Relaxed surfaces of NbTi2Si (P42/n)

Miller indices refer to the conventional cell with roughly a = 10.2 Å, c = 5.1 Å. A slab's termination, or an adsorbate's site, needn't be the most stable one. Unless it was free, the lattice is the bulk crystal's, which may come from another functional.

A (101) slab (16 Nb, 16 Si and 32 Ti atoms), relaxed in RPBE:
64
Lattice="10.2142 0 0 0 11.4438 0 0 0 23.5221" pbc="T T F"
Si 2.874 2.057 7.436
Nb 8.471 10.074 7.687
Ti 7.93 7.135 7.799
Nb 3.262 4.573 8.048
Si 5.532 6.116 8.141
Ti 1.109 0.286 8.178
Ti 0.494 3.054 8.171
Ti 5.904 8.848 8.188
Ti 3.916 11.336 8.474
Ti 5.372 2.268 8.567
Si 9.779 5.465 8.563
Ti 0.222 8.048 8.591
Ti 7.378 4.342 8.874
Nb 8.473 1.445 8.957
Nb 3.5 7.311 9.315
Si 2.168 9.651 9.259
Si 8.032 8.714 9.727
Nb 6.825 11.099 9.892
Ti 2.801 2.589 10.044
Nb 1.701 5.44 10.147
Ti 9.879 10.396 10.191
Si 0.463 1.483 10.316
Ti 4.771 4.652 10.29
Ti 6.156 7.194 10.555
Si 4.612 0.819 10.691
Ti 9.463 3.716 10.703
Ti 4.449 9.49 10.714
Ti 9.161 6.722 10.842
Nb 6.58 2.505 11.222
Ti 2.271 11.342 11.267
Si 7.245 5.02 11.366
Nb 1.46 8.363 11.45
Nb 8.754 0.945 12.072
Si 2.969 4.288 12.156
Nb 3.634 6.803 12.301
Ti 7.943 9.41 12.255
Ti 1.053 2.586 12.68
Ti 0.751 5.593 12.819
Si 5.602 8.489 12.832
Ti 5.765 11.262 12.808
Ti 4.058 2.115 12.968
Ti 5.444 4.656 13.232
Si 9.751 7.825 13.206
Ti 0.335 10.355 13.331
Nb 8.514 3.869 13.375
Ti 7.413 6.719 13.478
Nb 3.39 9.653 13.63
Si 2.182 0.594 13.796
Nb 6.714 1.997 14.207
Si 8.047 11.101 14.263
Ti 2.836 4.966 14.648
Nb 1.742 7.863 14.565
Ti 9.992 1.26 14.931
Si 0.435 3.843 14.959
Ti 4.842 7.04 14.955
Ti 6.298 9.416 15.048
Ti 4.31 0.46 15.334
Ti 9.105 9.022 15.344
Si 4.682 3.192 15.381
Ti 9.72 6.254 15.351
Nb 6.952 4.735 15.474
Ti 2.284 2.173 15.723
Nb 1.744 10.678 15.835
Si 7.34 7.251 16.086

A (101) slab with O added as an adsorbate (16 Nb, 1 O, 16 Si and 32 Ti atoms), relaxed in RPBE with the first 32 atoms held:
65
Lattice="10.2142 0 0 0 11.4438 0 0 0 23.5221" pbc="T T F"
Si 2.874 2.057 6.186
Nb 8.471 10.074 6.437
Ti 7.93 7.135 6.549
Nb 3.262 4.573 6.798
Ti 1.109 0.286 6.928
Ti 0.494 3.054 6.921
Si 5.532 6.116 6.891
Ti 5.904 8.848 6.938
Ti 3.916 11.336 7.224
Ti 5.372 2.268 7.317
Si 9.779 5.465 7.313
Ti 0.222 8.048 7.341
Ti 7.378 4.342 7.624
Nb 8.473 1.445 7.707
Si 2.168 9.651 8.009
Nb 3.5 7.311 8.065
Si 8.032 8.714 8.477
Nb 6.825 11.099 8.642
Ti 2.801 2.589 8.794
Nb 1.701 5.44 8.897
Ti 9.879 10.396 8.941
Ti 4.771 4.652 9.04
Si 0.463 1.483 9.066
Ti 6.156 7.194 9.305
Si 4.612 0.819 9.441
Ti 9.463 3.716 9.453
Ti 4.449 9.49 9.464
Ti 9.161 6.722 9.592
Nb 6.58 2.505 9.972
Ti 2.271 11.342 10.017
Si 7.245 5.02 10.116
Nb 1.46 8.363 10.2
Nb 8.752 0.946 10.819
Si 2.964 4.298 10.92
Nb 3.635 6.818 10.944
Ti 7.946 9.402 11.001
Ti 1.05 2.59 11.421
Ti 5.775 11.266 11.545
Ti 0.751 5.593 11.588
Si 5.584 8.49 11.596
Ti 4.053 2.112 11.706
Ti 5.428 4.673 11.983
Si 9.767 7.824 11.974
Nb 8.509 3.883 12.132
Ti 0.332 10.363 12.079
Ti 7.414 6.729 12.214
Nb 3.378 9.678 12.364
Si 2.175 0.606 12.546
Nb 6.715 1.987 12.944
Si 8.056 11.094 13.001
Nb 1.735 7.814 13.446
Ti 2.827 4.928 13.455
Ti 9.987 1.254 13.679
Si 0.435 3.826 13.702
Ti 4.787 7.055 13.731
Ti 6.27 9.474 13.798
Ti 4.291 0.454 14.094
Si 4.68 3.154 14.106
Ti 9.607 6.205 14.104
Ti 9.099 9.017 14.098
Nb 6.93 4.757 14.213
Ti 2.274 2.146 14.507
O 3.047 6.614 14.469
Nb 1.707 10.672 14.568
Si 7.281 7.287 14.815
